Relaxed structures: P6/mmm YB2(10-11) on P63/mmc Zr(0001)

5 cells of YB2(10-11) on 9 of Zr(0001), with [1-543] along [11-20]; the film is strained by +2.1% and +1.1% in the plane and −0.5% along its normal. The learned potential PET-MAD placed the film on the substrate, for up to three pairs of terminations. DFT then relaxed up to 6 Å on each side of the interface, with the rest of the substrate held and the rest of the film rigid, and the same atoms of each slab alone.

The interface (60 B, 30 Y and 45 Zr atoms), relaxed in r2SCAN+rVV10:
135
Lattice="9.709 0 0 -4.8545 8.4082 0 0 0 38.4" pbc="T T F"
Zr 1.607 0.934 7.102
Zr 4.843 0.934 7.102
Zr 8.079 0.934 7.102
Zr -0.012 3.737 7.102
Zr 3.225 3.737 7.102
Zr 6.461 3.737 7.102
Zr -1.63 6.539 7.102
Zr 1.607 6.539 7.102
Zr 4.843 6.539 7.102
Zr 0.001 1.866 9.529
Zr 3.237 1.866 9.529
Zr 6.473 1.866 9.529
Zr -1.617 4.669 9.529
Zr 1.619 4.669 9.529
Zr 4.855 4.669 9.529
Zr -3.236 7.472 9.529
Zr 0.001 7.472 9.529
Zr 3.237 7.472 9.529
Zr 1.618 0.934 12.137
Zr 4.854 0.934 12.137
Zr 8.091 0.934 12.137
Zr 0 3.737 12.137
Zr 3.236 3.737 12.137
Zr 6.473 3.737 12.137
Zr -1.618 6.54 12.137
Zr 1.618 6.54 12.137
Zr 4.854 6.54 12.137
Zr -0.052 7.466 14.455
Zr 0.231 2.039 14.59
Zr 1.688 4.877 14.643
Zr 3.31 1.667 14.744
Zr -1.578 4.55 14.694
Zr -3.47 7.427 14.685
Zr 3.219 7.533 14.72
Zr 6.491 1.897 14.777
Zr 4.91 4.533 15.083
Zr 2.161 3.09 16.907
Zr -1.755 6.531 16.884
Zr 8.626 1.181 16.974
Zr 1.258 8.071 16.978
Zr 1.649 0.275 17.63
Zr 0.619 5.203 17.616
Zr 3.794 6.572 17.587
Zr 4.61 2.026 17.712
Zr 7.228 3.706 17.682
B 2.836 1.567 19.447
B -1.085 4.911 19.434
B 1.867 6.582 19.361
B 4.754 8.256 19.371
B 5.76 3.176 19.568
Y 0.236 2.639 19.73
Y -0.709 7.69 19.733
Y 7.066 0.92 19.759
Y 3.167 4.313 19.766
Y 6.073 6.013 19.779
B 3.589 6.93 20.123
B 1.643 0.252 20.162
B 4.557 1.938 20.241
B 7.424 3.596 20.221
B 0.634 5.279 20.158
B 5.09 0.959 21.683
B 8.011 2.652 21.679
B 1.201 4.321 21.651
B 4.13 6 21.666
B -2.666 7.699 21.655
Y 9.356 0.303 22.025
Y 1.594 7.023 22.03
Y 2.551 1.986 22.058
Y 5.474 3.671 22.093
Y -1.317 5.356 22.051
B 6.837 1.306 22.45
B 0.039 2.989 22.436
B 2.954 4.676 22.436
B 5.864 6.356 22.436
B -0.928 8.039 22.441
B 7.407 0.326 23.943
B 0.607 2.009 23.945
B -0.361 7.055 23.944
B 3.514 3.693 23.951
B 6.437 5.385 23.954
Y 4.875 1.338 24.329
Y 7.788 3.02 24.329
Y 0.991 4.702 24.329
Y 3.904 6.383 24.329
Y -2.892 8.065 24.329
B 9.147 0.667 24.715
B 2.351 2.348 24.715
B 5.263 4.03 24.715
B -1.533 5.712 24.715
B 1.38 7.393 24.715
B 2.918 1.365 26.226
B 5.831 3.046 26.226
B -0.965 4.728 26.226
B 1.947 6.41 26.226
B 4.86 8.091 26.226
Y 7.189 0.693 26.614
Y 0.393 2.374 26.614
Y 3.306 4.056 26.614
Y 6.218 5.738 26.614
Y -0.578 7.419 26.614
B 1.759 0.012 26.99
B 4.672 1.693 26.99
B 7.585 3.375 26.99
B 0.788 5.057 26.99
B 3.701 6.738 26.99
B 5.232 0.719 28.55
B 8.145 2.4 28.55
B 1.348 4.082 28.55
B 4.261 5.764 28.55
B -2.535 7.445 28.55
Y 9.513 0.031 28.844
Y 2.716 1.713 28.844
Y 5.629 3.394 28.844
Y -1.167 5.076 28.844
Y 1.745 6.758 28.844
B 6.968 1.08 29.284
B 0.171 2.762 29.284
B 3.084 4.443 29.284
B 5.997 6.125 29.284
B -0.799 7.807 29.284
B 7.589 0.002 30.812
B 0.793 1.684 30.812
B 3.705 3.365 30.812
B 6.618 5.047 30.812
B -0.178 6.729 30.812
B 9.325 0.361 31.283
Y 5.065 1.012 31.3
B 2.529 2.043 31.283
Y 7.978 2.693 31.3
B 5.441 3.725 31.283
Y 1.182 4.375 31.3
B -1.355 5.406 31.283
Y 4.094 6.056 31.3
B 1.558 7.088 31.283
Y -2.702 7.738 31.3

The strained slab of P6/mmm YB2(10-11) alone (60 B and 30 Y atoms), relaxed in r2SCAN+rVV10:
90
Lattice="9.709 0 0 -4.8545 8.4082 0 0 0 25.6" pbc="T T F"
Y 7.037 0.976 7.012
B 2.784 1.61 7.018
Y 0.241 2.658 7.012
B 5.697 3.291 7.018
Y 3.154 4.339 7.012
B -1.099 4.973 7.018
Y 6.066 6.021 7.012
B 1.814 6.655 7.018
Y -0.73 7.702 7.012
B 4.726 8.336 7.018
B 1.597 0.303 7.498
B 4.51 1.984 7.498
B 7.423 3.666 7.498
B 0.626 5.348 7.498
B 3.539 7.029 7.498
B 5.121 0.933 8.997
B 8.034 2.615 8.997
B 1.237 4.296 8.997
B 4.15 5.978 8.997
B -2.646 7.66 8.997
Y 9.356 0.324 9.427
Y 2.56 2.006 9.427
Y 5.472 3.687 9.427
Y -1.324 5.369 9.427
Y 1.589 7.051 9.427
B 6.846 1.301 9.746
B 0.05 2.983 9.746
B 2.963 4.665 9.746
B 5.875 6.346 9.746
B -0.921 8.028 9.746
B 7.407 0.334 11.281
B 0.61 2.015 11.281
B 3.523 3.697 11.281
B 6.436 5.378 11.281
B -0.36 7.06 11.281
Y 4.879 1.344 11.656
Y 7.792 3.026 11.656
Y 0.995 4.707 11.656
Y 3.908 6.389 11.656
Y -2.888 8.071 11.656
B 9.151 0.672 12.042
B 2.354 2.354 12.042
B 5.267 4.036 12.042
B -1.529 5.718 12.042
B 1.383 7.399 12.042
B 2.922 1.371 13.553
B 5.835 3.052 13.553
B -0.962 4.734 13.553
B 1.951 6.416 13.553
B 4.864 8.097 13.553
Y 7.193 0.699 13.941
Y 0.397 2.38 13.941
Y 3.31 4.062 13.941
Y 6.222 5.744 13.941
Y -0.574 7.425 13.941
B 1.763 0.018 14.317
B 4.676 1.699 14.317
B 7.589 3.381 14.317
B 0.792 5.062 14.317
B 3.705 6.744 14.317
B 5.236 0.725 15.877
B 8.148 2.406 15.877
B 1.352 4.088 15.877
B 4.265 5.769 15.877
B -2.532 7.451 15.877
Y 9.516 0.037 16.171
Y 2.72 1.719 16.171
Y 5.633 3.4 16.171
Y -1.163 5.082 16.171
Y 1.749 6.764 16.171
B 6.972 1.086 16.611
B 0.175 2.768 16.611
B 3.088 4.449 16.611
B 6.001 6.131 16.611
B -0.796 7.812 16.611
B 7.593 0.008 18.139
B 0.796 1.689 18.139
B 3.709 3.371 18.139
B 6.622 5.053 18.139
B -0.174 6.734 18.139
B 9.329 0.367 18.61
Y 5.069 1.018 18.627
B 2.532 2.049 18.61
Y 7.982 2.699 18.627
B 5.445 3.731 18.61
Y 1.185 4.381 18.627
B -1.351 5.412 18.61
Y 4.098 6.062 18.627
B 1.561 7.094 18.61
Y -2.698 7.744 18.627
